Relaxed surfaces of Nb9VO25 (I-4)

Miller indices refer to the conventional cell with roughly a = 15.9 Å, c = 3.9 Å. A slab's termination, or an adsorbate's site, needn't be the most stable one. Unless it was free, the lattice is the bulk crystal's, which may come from another functional.

A (101) slab with NH3 added as an adsorbate (H3NNb18O50V2), relaxed in r2SCAN with the first 23 atoms held:
74
Lattice="11.3273 0 0 0.3217 11.3227 0 0 0 22.3671" pbc="T T F"
O 10.771 10.392 5.97
O 6.155 0.985 6.506
O 2.81 2.3 6.581
O 1.57 4.872 6.796
O 3.966 10.833 6.781
Nb 4.301 1.216 6.901
O 10.338 3.688 6.98
Nb 0.754 3.009 7.208
O 9.147 6.294 7.176
O 0.256 1.245 7.457
O 5.225 8.46 7.484
Nb 8.491 4.427 7.601
O 6.596 5.077 7.648
Nb 11.093 10.623 7.622
O 2.663 7.375 7.697
Nb 3.384 9.154 7.69
O 1.621 9.885 7.729
O 7.878 2.74 7.983
O 8.8 0.146 8.074
O 3.811 4.876 8.275
Nb 7.115 0.713 8.358
Nb 1.969 5.773 8.365
O 10.295 8.872 8.39
O 4.826 1.562 8.652
O 0.202 6.391 8.731
Nb 9.778 7.165 8.664
O 6.649 10.385 8.729
V 5.368 5.128 8.885
O 7.832 7.811 8.894
O 1.147 3.533 8.963
Nb 6.193 8.489 9.068
O 8.818 5.029 9.351
O 3.894 9.403 9.453
O 5.383 6.692 9.609
O 11.37 11.145 9.831
O 5.609 3.848 9.977
O 7.059 1.226 10.279
O 2.173 5.584 10.387
Nb 4.733 2.091 10.673
O 9.769 7.111 10.722
O 4.196 0.263 10.887
O 3.099 2.85 10.869
O 10.751 4.321 11.036
O 6.285 8.938 11.036
Nb 1.167 3.515 11.15
Nb 8.976 4.921 11.475
O 2.994 8.078 11.548
Nb 3.673 9.979 11.52
Nb 11.479 11.305 11.549
O 0.575 1.848 11.712
O 7.079 5.735 11.782
O 8.354 3.254 11.959
O 2.052 10.715 11.975
O 9.381 0.705 12.073
Nb 7.608 1.387 12.108
Nb 2.42 6.379 12.063
O 10.935 9.502 12.119
O 5.727 2.196 12.237
Nb 10.259 7.735 12.374
O 1.676 4.474 12.61
O 4.139 5.878 12.712
O 0.724 7.076 12.759
Nb 6.761 9.205 12.762
O 8.565 8.555 12.947
O 7.268 11.059 12.926
O 9.538 5.9 12.952
O 4.751 9.806 12.99
V 5.932 5.983 13.06
O 6.167 7.627 13.707
O 6.271 4.932 14.209
N 7.561 2.16 14.281
H 7.091 3.07 14.264
H 8.476 2.298 14.696
H 7.027 1.543 14.882
